Relaxed structures from a DFT study of randomly placed Al vacancies in IrAl (Pm-3m); 11.8 per 100 lattice sites, or 24% of the Al sites

They can include metastable forms, forms that only their symmetry keeps from distorting, and reference structures, such as a clean host or a free molecule. Many lattices were held, and may come from another functional. Learned potentials proposed many of the starting structures, and made any amorphous part.

A periodic cell (81 Al and 106 Ir atoms), relaxed in PBEsol with the lattice free:
187
Lattice="-0.0263 -11.6993 5.8284 2.9392 -5.8807 -11.7319 14.6437 2.9566 2.9118" pbc="T T T"
Al 4.315 -7.396 -10.241
Ir 5.816 -8.778 -8.786
Ir 5.842 -5.897 -8.76
Ir 8.812 -5.889 -8.764
Ir 11.692 -5.898 -8.772
Ir 2.887 -8.834 -8.725
Ir 2.954 -5.861 -8.735
Al 4.273 -13.106 -7.381
Al 13.261 -4.445 -7.364
Al 4.341 -10.222 -7.251
Al 7.35 -10.218 -7.329
Al 10.26 -7.365 -7.288
Al 13.315 -7.358 -7.321
Al 7.242 -7.34 -7.267
Al 10.217 -4.373 -7.262
Al 16.119 -4.407 -7.321
Al 7.361 -4.347 -7.313
Al 4.471 -4.548 -7.154
Ir 2.86 -14.61 -5.92
Ir 5.838 -14.631 -5.899
Ir 2.783 -11.748 -5.891
Ir 5.807 -11.723 -5.88
Ir 8.822 -11.672 -5.898
Ir 11.688 -11.616 -5.909
Ir 8.773 -8.786 -5.854
Ir 11.737 -8.823 -5.88
Ir 17.411 -8.639 -5.897
Ir 11.762 -5.877 -5.864
Ir 3.018 -3.009 -5.86
Ir 11.76 -2.922 -5.875
Ir 14.704 -2.907 -5.879
Ir 2.891 -8.862 -5.836
Ir 5.808 -8.759 -5.829
Ir 8.765 -5.88 -5.819
Ir 14.752 -5.922 -5.846
Ir 14.794 -8.819 -5.731
Ir 5.894 -2.954 -5.697
Ir 8.746 -2.858 -5.742
Ir 6.124 -5.79 -5.583
Ir 2.541 -5.458 -5.557
Al 4.257 -7.219 -4.618
Al 4.34 -16.121 -4.458
Al 13.082 -13.106 -4.456
Al 13.221 -1.417 -4.458
Al 7.302 -16.132 -4.417
Al 4.293 -13.186 -4.423
Al 7.389 -13.149 -4.432
Al 7.25 -10.244 -4.418
Al 10.244 -10.249 -4.426
Al 10.247 -7.352 -4.413
Al 13.241 -7.422 -4.373
Al 10.26 -4.373 -4.44
Al 13.275 -4.403 -4.435
Al 16.251 -4.341 -4.311
Ir 14.896 -9.097 -3.188
Ir 5.798 -8.735 -3.056
Ir 5.792 -5.652 -3.112
Ir 2.936 -5.637 -3.084
Ir 5.706 -3.102 -3.063
Ir 8.74 -2.84 -3.14
Ir 11.693 -14.653 -2.982
Ir 8.805 -14.616 -2.98
Ir 14.658 -14.636 -3.017
Ir 2.951 -11.743 -2.976
Ir 5.788 -11.739 -2.99
Ir 8.831 -11.71 -2.959
Ir 11.645 -11.691 -2.995
Ir 14.686 -11.61 -3.035
Ir 8.739 -8.791 -2.98
Ir 11.708 -8.846 -2.951
Ir 2.912 -8.722 -3.032
Ir 11.734 -5.855 -2.969
Ir 14.708 -5.88 -2.972
Ir 8.737 -5.839 -3.035
Ir 11.719 -2.89 -3.01
Ir 14.72 -2.862 -2.986
Ir 2.963 -14.672 -2.87
Ir 5.818 -14.645 -2.945
Ir 3.205 -3.034 -2.759
Al 13.211 -13.132 -1.572
Al 4.363 -10.239 -1.592
Al 10.22 -7.351 -1.555
Al 13.263 -7.412 -1.585
Al 7.224 -7.266 -1.646
Al 1.496 -7.237 -1.585
Al 4.359 -7.193 -1.623
Al 7.315 -4.326 -1.575
Al 10.182 -4.315 -1.567
Al 13.249 -4.343 -1.565
Al 7.239 -1.53 -1.575
Al 7.243 -13.182 -1.473
Al 10.247 -13.17 -1.502
Al 16.139 -13.112 -1.475
Al 7.345 -10.31 -1.516
Al 13.155 -10.31 -1.524
Al 1.492 -10.249 -1.533
Al 16.123 -7.346 -1.505
Al 1.444 -4.377 -1.476
Al 1.441 -1.537 -1.46
Al 10.212 -1.437 -1.54
Al 13.196 -1.446 -1.503
Ir 5.792 -11.747 -0.072
Ir 5.817 -8.765 -0.079
Ir 8.748 -8.781 -0.078
Ir 11.688 -8.797 -0.065
Ir 14.672 -8.834 -0.067
Ir 5.824 -5.813 -0.081
Ir 8.757 -5.822 -0.075
Ir 11.698 -5.833 -0.081
Ir 14.654 -5.841 -0.086
Ir 5.773 -2.905 -0.107
Ir 11.709 -2.883 -0.059
Ir 14.723 -2.848 -0.145
Ir 8.806 -11.775 -0.003
Ir 2.911 -11.721 -0.013
Ir 11.645 -11.704 -0.045
Ir 14.713 -11.691 -0.048
Ir 2.915 -8.74 -0.033
Ir 2.944 -5.798 -0.034
Ir 2.964 -2.899 -0.041
Ir 8.741 -2.884 -0.041
Ir 5.919 -0.083 0.001
Ir 2.92 -0.026 0.001
Ir 8.69 -0.048 -0.003
Ir 11.746 -0.004 0.013
Ir 14.565 -0.042 0.051
Al 13.227 -4.297 1.338
Al 4.371 -13.144 1.437
Al 7.26 -10.32 1.403
Al 10.19 -10.259 1.4
Al 13.197 -10.281 1.425
Al 16.197 -10.264 1.418
Al 7.299 -7.296 1.387
Al 10.192 -7.317 1.438
Al 13.188 -7.337 1.355
Al 1.389 -7.202 1.426
Al 1.362 -4.315 1.409
Al 7.266 -4.294 1.408
Al 10.246 -4.325 1.441
Al 1.519 -13.369 1.547
Al 1.454 -10.277 1.478
Al 4.384 -10.25 1.451
Al 4.413 -7.284 1.465
Al 4.382 -4.324 1.456
Al 4.448 -1.46 1.468
Al 10.202 -1.437 1.457
Al 7.301 1.431 1.451
Al 10.274 1.42 1.478
Ir 8.694 -11.736 2.846
Ir 14.581 -2.838 2.844
Ir 14.449 0.001 2.824
Ir 5.855 -11.731 2.906
Ir 11.672 -11.711 2.853
Ir 14.72 -11.746 2.886
Ir 5.87 -8.774 2.914
Ir 8.723 -8.788 2.908
Ir 11.688 -8.782 2.896
Ir 14.652 -8.787 2.897
Ir 2.903 -8.747 2.924
Ir 2.891 -5.803 2.92
Ir 5.873 -5.803 2.916
Ir 8.756 -5.801 2.887
Ir 11.718 -5.835 2.86
Ir 14.64 -5.827 2.862
Ir 5.902 -2.892 2.95
Ir 8.727 -2.893 2.92
Ir 11.779 -2.869 2.863
Ir 11.851 -0.058 2.859
Ir 14.601 2.928 2.892
Ir 2.916 -11.732 2.96
Al 13.169 -10.289 4.342
Al 4.481 -10.304 4.419
Al 10.123 -10.293 4.394
Al 1.413 -10.225 4.397
Al 4.391 -7.276 4.4
Al 7.339 -7.26 4.423
Al 10.223 -7.287 4.42
Al 13.138 -7.285 4.38
Al 10.265 -4.301 4.374
Al 13.162 -4.326 4.355
Ir 5.885 -8.755 5.839
Ir 8.706 -8.786 5.85
Ir 11.695 -8.796 5.839
Ir 14.607 -8.8 5.828
Ir 14.613 -5.792 5.812
Ir 11.699 -5.774 5.855
Al 13.139 -7.287 7.263

A periodic cell (81 Al and 106 Ir atoms), relaxed in PBEsol with the lattice free:
187
Lattice="-2.952 11.7227 5.8512 2.9593 -5.8704 11.7241 14.6258 2.8877 0.0189" pbc="T T T"
Ir 14.632 2.876 0.093
Al 7.37 1.496 1.443
Al 4.277 1.513 1.455
Al 7.291 4.443 1.45
Al 10.23 4.436 1.454
Al 13.264 4.45 1.496
Ir 2.945 -0.012 2.926
Ir 5.839 0.018 2.911
Ir 2.849 2.932 2.935
Ir 5.84 2.932 2.914
Ir 11.716 2.904 2.854
Ir 14.678 2.929 2.901
Ir 8.765 2.953 2.943
Ir 0.052 3.025 3.034
Ir 2.914 5.862 2.994
Ir 5.807 5.861 2.953
Ir 8.753 5.888 2.983
Ir 11.725 5.884 2.959
Ir -0.242 5.909 3.148
Al 13.179 1.44 4.279
Al 4.411 -1.485 4.398
Al 1.466 -1.436 4.417
Al 1.5 1.47 4.436
Al 10.282 1.473 4.358
Al 4.34 4.348 4.379
Al 13.181 4.348 4.383
Al 10.279 4.358 4.397
Al 1.52 7.334 4.373
Al 4.392 1.503 4.463
Al 7.297 1.472 4.458
Al 7.243 4.409 4.512
Al 7.212 7.315 4.485
Al 10.279 7.339 4.456
Al 7.258 10.193 4.518
Al 10.194 10.244 4.493
Ir -0.024 5.736 5.672
Ir -0.029 2.972 5.814
Ir 11.801 8.796 5.798
Ir 2.989 0.006 5.925
Ir 5.824 -0.02 5.891
Ir 8.824 -0.021 5.884
Ir 11.733 -0.027 5.853
Ir 14.632 -0.038 5.876
Ir 8.788 2.931 5.916
Ir 11.749 2.896 5.893
Ir 14.618 2.903 5.912
Ir 2.96 2.963 5.903
Ir 8.777 5.82 5.908
Ir 11.791 5.815 5.863
Ir 3.115 5.927 5.853
Ir -0.061 8.668 5.86
Ir 2.947 8.725 5.861
Ir 5.755 8.715 5.94
Ir 8.768 8.792 5.939
Ir -0.038 11.677 5.861
Ir 2.879 11.717 5.87
Ir 5.85 11.694 5.929
Ir 5.827 2.974 5.982
Ir 5.625 5.86 6.026
Ir 11.656 11.553 6.018
Ir 8.703 11.657 6.144
Al 1.452 1.522 7.335
Al 1.512 4.41 7.252
Al 1.448 7.185 7.296
Al 7.304 7.292 7.336
Al 10.315 7.328 7.304
Al 13.171 7.269 7.346
Al -1.493 10.242 7.325
Al 1.441 10.167 7.277
Al 4.386 10.232 7.338
Al 1.546 -1.472 7.37
Al 10.3 -1.5 7.35
Al 7.265 -1.436 7.386
Al 7.259 1.419 7.379
Al 10.278 1.425 7.416
Al 13.188 1.45 7.375
Al 10.325 4.409 7.37
Al 13.18 10.05 7.407
Ir 5.669 2.978 8.569
Ir 5.816 5.727 8.617
Ir 8.755 11.722 8.564
Ir 3.168 -0.012 8.728
Ir 3.107 2.938 8.672
Ir 3.01 5.758 8.732
Ir 5.836 8.756 8.737
Ir 8.831 8.764 8.718
Ir 3.013 -2.967 8.773
Ir 5.798 -2.953 8.754
Ir 8.793 -2.94 8.804
Ir 14.664 -0.065 8.833
Ir 5.6 -0.04 8.792
Ir 8.764 2.893 8.793
Ir 11.726 2.9 8.832
Ir 14.665 2.925 8.793
Ir 0.018 2.997 8.833
Ir 8.807 5.84 8.789
Ir 0.005 8.734 8.786
Ir 2.933 8.728 8.76
Ir 11.691 11.658 8.761
Ir 5.845 11.75 8.764
Ir 8.778 -0.002 8.854
Ir 11.754 -0.041 8.864
Ir 0.045 5.727 8.867
Ir 11.755 5.885 8.864
Ir 11.659 8.655 8.903
Al 7.334 10.233 10.117
Al 7.177 -1.468 10.242
Al 1.607 -1.433 10.209
Al 1.643 1.523 10.163
Al 7.093 1.53 10.194
Al 7.241 4.341 10.178
Al 13.196 4.39 10.234
Al 1.54 7.197 10.239
Al 4.445 7.242 10.209
Al 7.307 7.27 10.191
Al 10.195 10.236 10.172
Al 4.383 10.269 10.235
Al 4.405 -4.464 10.281
Al 10.313 -1.478 10.293
Al 16.113 -1.528 10.316
Al 13.218 1.452 10.285
Al 4.355 4.324 10.305
Al 10.222 4.356 10.252
Al 13.158 10.183 10.266
Ir 8.752 0.015 11.649
Ir 14.706 5.881 11.598
Ir 3.048 -2.904 11.714
Ir 5.773 -2.939 11.728
Ir 8.774 -2.948 11.705
Ir 11.784 -2.935 11.73
Ir 2.997 0.047 11.671
Ir 5.746 0.012 11.689
Ir 11.741 0.019 11.704
Ir 14.674 -0.011 11.719
Ir 8.721 2.882 11.677
Ir 11.706 2.902 11.712
Ir 14.731 2.958 11.709
Ir -0.002 5.762 11.661
Ir 2.94 5.763 11.721
Ir 8.747 5.821 11.691
Ir 11.686 5.879 11.655
Ir 11.683 8.694 11.667
Ir 0.017 8.783 11.704
Ir 2.92 8.772 11.708
Ir 5.848 8.776 11.726
Ir 8.778 8.753 11.677
Ir 14.634 -2.953 11.814
Ir 2.95 2.858 11.763
Ir 5.87 5.778 11.761
Ir 5.796 3.015 11.859
Al 7.275 -1.433 13.135
Al 10.229 1.445 13.138
Al 13.219 4.397 13.114
Al 1.44 7.254 13.132
Al 7.269 1.425 13.183
Al 13.252 1.508 13.225
Al 16.173 1.459 13.176
Al 1.493 4.29 13.156
Al 10.179 4.341 13.158
Al 13.17 7.234 13.187
Al 4.348 7.25 13.177
Al 7.336 7.267 13.204
Al 10.226 7.273 13.152
Al 10.253 10.191 13.221
Al 13.172 10.155 13.17
Al 4.348 -1.382 13.288
Al 4.318 1.438 13.263
Ir 5.899 2.997 14.561
Ir 2.897 5.766 14.641
Ir 5.837 5.786 14.625
Ir 2.852 2.845 14.671
Ir 8.725 2.875 14.663
Ir 11.706 2.914 14.675
Ir 14.776 2.985 14.694
Ir 14.631 5.747 14.688
Ir -0.009 5.79 14.667
Ir 8.792 5.79 14.663
Ir 11.694 5.789 14.676
Ir 8.811 8.745 14.688
Ir 11.7 8.718 14.702
Al 4.368 4.293 16.09
Al 7.341 4.346 16.139
Al 4.334 7.305 16.065
Al 7.334 7.255 16.119
Al 1.402 4.266 16.183
Al 10.285 7.26 16.217
Al 13.16 7.206 16.295

A periodic cell (81 Al and 106 Ir atoms), relaxed in PBEsol with the lattice free:
187
Lattice="-0.0071 -5.8397 11.7102 -8.7825 8.7722 5.8667 -11.7112 -8.7764 -2.9288" pbc="T T T"
Al -10.27 -7.273 -1.488
Ir -14.516 -5.925 -0.155
Ir -11.733 -5.633 -0.166
Ir -11.733 -8.703 -0.021
Ir -8.861 -5.766 -0.025
Ir -8.799 -2.972 -0.001
Ir -5.84 -2.945 0.015
Al -16.071 -4.535 1.403
Al -1.435 -1.419 1.406
Al -13.098 -7.194 1.543
Al -10.284 -7.186 1.454
Al -7.429 -7.207 1.494
Al -7.333 -4.42 1.491
Al -4.312 -4.407 1.485
Al -13.131 -1.574 1.485
Al -10.246 -1.511 1.483
Al -7.342 -1.466 1.465
Al -4.364 -1.418 1.468
Al -13.191 -4.503 1.568
Ir -8.829 -8.742 2.93
Ir -5.86 -5.843 2.949
Ir -17.55 -3.049 2.883
Ir -14.674 -2.987 2.946
Ir -11.641 -3.014 2.947
Ir -5.844 -2.931 2.931
Ir -2.884 -2.894 2.933
Ir -17.6 -0.001 2.931
Ir -11.709 0.004 2.933
Ir -8.751 0.053 2.913
Ir -5.867 0.08 2.882
Ir -2.865 0.112 2.867
Ir -5.919 2.843 2.852
Ir -11.687 -8.687 2.994
Ir -8.785 -3.033 2.979
Ir -14.627 -0.017 2.958
Ir -8.681 3.024 2.996
Ir -14.697 -5.93 3.1
Ir -8.993 -5.596 3.105
Ir -11.53 -5.841 3.154
Al -19.074 -1.55 4.348
Al -4.341 -1.35 4.345
Al -13.144 -10.255 4.424
Al -10.254 -10.251 4.39
Al -7.381 -7.27 4.372
Al -13.161 -4.375 4.43
Al -4.387 -4.38 4.383
Al -16.185 -1.533 4.378
Al -13.146 -1.472 4.387
Al -10.218 -1.455 4.372
Al -7.298 -1.442 4.371
Al -16.097 1.5 4.387
Al -10.263 1.539 4.358
Al -4.366 1.501 4.358
Al -13.137 4.384 4.396
Al -1.447 -1.369 4.451
Al -7.328 1.546 4.486
Ir -14.7 -5.938 5.715
Ir -11.653 -5.932 5.726
Ir -14.665 -8.754 5.836
Ir -8.821 -8.77 5.836
Ir -11.712 -8.741 5.816
Ir -8.839 -5.825 5.769
Ir -5.861 -5.838 5.817
Ir -14.666 -2.938 5.835
Ir -8.803 -2.944 5.788
Ir -5.853 -2.913 5.817
Ir -11.689 0.034 5.822
Ir -11.654 2.97 5.841
Ir -8.865 3.124 5.794
Ir -8.889 5.7 5.812
Ir -11.659 -11.757 5.874
Ir -17.595 -2.984 5.878
Ir -11.634 -2.912 5.858
Ir -2.926 -2.908 5.869
Ir -17.603 0.016 5.865
Ir -14.664 0.015 5.852
Ir -8.812 0.003 5.866
Ir -5.845 0.047 5.888
Ir -2.917 0.074 5.933
Ir -14.632 2.922 5.858
Ir -5.785 2.958 5.931
Ir -11.66 5.829 5.891
Al -13.174 -4.471 7.23
Al -13.201 -10.25 7.312
Al -13.178 -7.305 7.268
Al -10.286 -7.306 7.321
Al -7.35 -7.292 7.306
Al -4.388 -7.341 7.319
Al -16.091 -4.441 7.282
Al -10.253 -4.375 7.285
Al -7.358 -4.378 7.251
Al -4.424 -4.379 7.342
Al -1.407 -4.408 7.32
Al -19.09 -1.47 7.297
Al -13.122 -1.462 7.284
Al -7.37 -1.467 7.345
Al -4.418 -1.437 7.325
Al -13.133 1.494 7.28
Al -10.176 1.51 7.344
Al -7.363 1.513 7.33
Al -10.326 -10.264 7.36
Al -16.107 -7.286 7.36
Al -16.138 -1.491 7.361
Al -7.346 4.376 7.368
Ir -11.636 -0.011 8.74
Ir -5.766 2.929 8.683
Ir -11.699 -14.558 8.781
Ir -8.864 -11.693 8.761
Ir -14.64 -8.796 8.824
Ir -11.739 -8.822 8.833
Ir -8.82 -8.782 8.778
Ir -5.851 -8.778 8.778
Ir -17.655 -5.775 8.78
Ir -14.606 -5.846 8.834
Ir -11.742 -5.837 8.812
Ir -8.81 -5.846 8.798
Ir -5.863 -5.825 8.795
Ir -2.947 -5.81 8.795
Ir -20.445 -2.967 8.797
Ir -17.649 -3.013 8.769
Ir -14.609 -2.964 8.777
Ir -11.748 -2.958 8.76
Ir -2.95 -2.96 8.798
Ir -8.823 -2.891 8.766
Ir -5.876 -2.913 8.817
Ir -14.662 0.008 8.777
Ir -8.819 -0.044 8.818
Ir -5.848 -0.003 8.807
Ir -11.629 2.94 8.801
Ir -8.82 2.997 8.831
Ir -8.825 5.839 8.796
Ir -11.826 -11.625 8.969
Al -7.366 -10.248 10.202
Al -7.351 -4.334 10.222
Al -16.167 -1.544 10.249
Al -13.154 -1.455 10.245
Al -13.078 1.442 10.204
Al -7.344 1.506 10.16
Al -13.136 -7.375 10.301
Al -16.209 -7.302 10.257
Al -10.264 -7.341 10.288
Al -7.305 -7.306 10.286
Al -4.371 -7.237 10.321
Al -16.106 -4.383 10.279
Al -10.307 -4.341 10.275
Al -1.412 -4.348 10.278
Al -4.397 -1.571 10.321
Al -10.261 -1.484 10.252
Al -10.227 4.388 10.274
Ir -8.793 0.01 11.637
Ir -11.645 -8.95 11.727
Ir -14.636 -8.834 11.704
Ir -14.601 -5.858 11.701
Ir -17.652 -5.811 11.748
Ir -11.731 -5.833 11.728
Ir -8.793 -5.812 11.737
Ir -2.972 -5.67 11.738
Ir -17.665 -3.002 11.741
Ir -14.578 -2.941 11.692
Ir -11.782 -2.926 11.723
Ir -8.737 -2.904 11.699
Ir -14.641 -0.009 11.704
Ir -11.69 0.018 11.726
Ir -5.89 -0.023 11.66
Ir -11.686 2.916 11.721
Ir -8.703 2.982 11.68
Ir -5.855 -5.736 11.763
Ir -5.813 -3.14 11.771
Ir -2.894 -3.067 11.851
Al -16.098 -7.295 13.141
Al -16.084 -1.514 13.133
Al -7.311 -1.476 13.085
Al -16.125 -4.368 13.194
Al -13.178 -4.362 13.22
Al -10.179 -4.278 13.213
Al -10.303 -1.49 13.2
Al -4.409 -1.521 13.159
Al -7.361 1.437 13.193
Al -10.153 1.49 13.181
Ir -14.604 -2.91 14.657
Ir -11.766 -2.89 14.675
Ir -8.793 -0.078 14.698
Ir -5.889 -0.065 14.662
Ir -11.709 -0.004 14.654
Ir -8.701 2.989 14.685
Al -10.264 1.501 16.1
Al -7.363 1.394 16.174
